Relaxed structures: GaAs0.5625Sb0.4375/In0.625Al0.25Ga0.125As on InP(001)

Each layer is strained to the substrate's lattice, and an alloy is one quasirandom cell.

A superlattice of the two layers (Al7As39Ga28In13Sb9), relaxed in r2SCAN:
96
Lattice="8.3226 0 0 0 8.3226 0 0 0 35.352" pbc="T T T"
Ga 0.062 0.009 0.633
Ga 4.088 8.302 0.671
Ga 4.176 4.175 0.789
Ga 8.31 4.151 0.757
As 2.06 0.013 2.084
As 2.066 4.149 2.121
As 6.26 4.158 2.2
Sb 6.255 8.306 2.169
Ga 2.074 2.082 3.522
Ga 2.013 6.243 3.46
Ga 6.341 6.145 3.645
Ga 6.245 2.154 3.666
As 0.052 2.093 4.984
As 4.105 2.096 4.991
As 0.076 6.227 4.998
Sb 4.115 6.231 5.045
Ga 0.092 0.007 6.371
Ga 0.109 4.152 6.392
Ga 4.059 0.122 6.479
Ga 4.044 4.043 6.501
As 2.042 0.036 7.905
Sb 6.27 0.042 7.918
As 2.041 4.123 7.918
Sb 6.27 4.124 7.931
Ga 2.072 6.234 9.251
Ga 1.986 2.088 9.359
Ga 6.237 6.253 9.447
Ga 6.365 2.074 9.561
As 0.075 2.086 10.937
Sb 4.117 2.079 10.94
Sb 0.054 6.244 10.933
Sb 4.097 6.24 10.942
Ga 0.117 0.114 12.411
Ga 0.038 4.056 12.43
Ga 4.03 0.005 12.525
Ga 4.137 4.152 12.538
As 6.283 4.109 13.838
Sb 6.272 0.036 13.913
As 2.049 4.129 13.895
As 2.034 0.039 13.977
Ga 6.371 6.106 15.27
Ga 1.97 6.204 15.268
Ga 2.075 2.133 15.389
Ga 6.244 2.204 15.425
Sb 4.179 6.145 16.705
As 0.008 2.198 16.796
As 4.152 2.204 16.795
As 8.321 6.12 16.756
In 8.295 8.31 18.24
In 4.194 0.069 18.314
Ga 4.16 4.117 18.347
Al 0 4.17 18.283
As 6.26 4.146 19.738
As 2.063 4.225 19.691
As 2.065 8.247 19.81
As 6.265 0.016 19.903
Al 6.258 2.11 21.218
Ga 2.081 6.213 21.179
Al 6.242 6.213 21.174
In 2.06 2.103 21.265
As 4.167 6.231 22.546
As 8.316 6.23 22.55
As 4.282 2.083 22.676
As 8.195 2.085 22.713
In 4.2 4.199 24.209
In 8.282 4.209 24.223
In 4.2 8.278 24.222
In 8.28 8.27 24.235
As 2.083 4.164 25.731
As 2.082 0 25.78
As 6.238 4.275 25.852
As 6.236 8.211 25.901
In 2.08 2.112 27.348
In 6.241 2.109 27.347
In 2.08 6.214 27.347
Al 6.241 6.213 27.344
As 8.207 6.148 28.824
As 4.272 6.156 28.818
As 4.163 2.171 28.945
As 8.32 2.171 28.947
Ga 4.204 4.208 30.339
Al 8.281 4.2 30.34
In 4.199 8.282 30.37
In 8.282 8.282 30.374
As 2.082 4.287 31.655
As 6.243 4.172 31.817
As 2.082 8.205 31.889
As 6.237 8.321 32.016
In 2.1 2.155 33.205
Al 6.23 2.125 33.278
Ga 2.08 6.172 33.261
Al 6.24 6.204 33.292
As 4.238 2.119 34.738
As 8.252 2.125 34.687
As 0.01 6.197 34.662
As 4.148 6.196 34.667
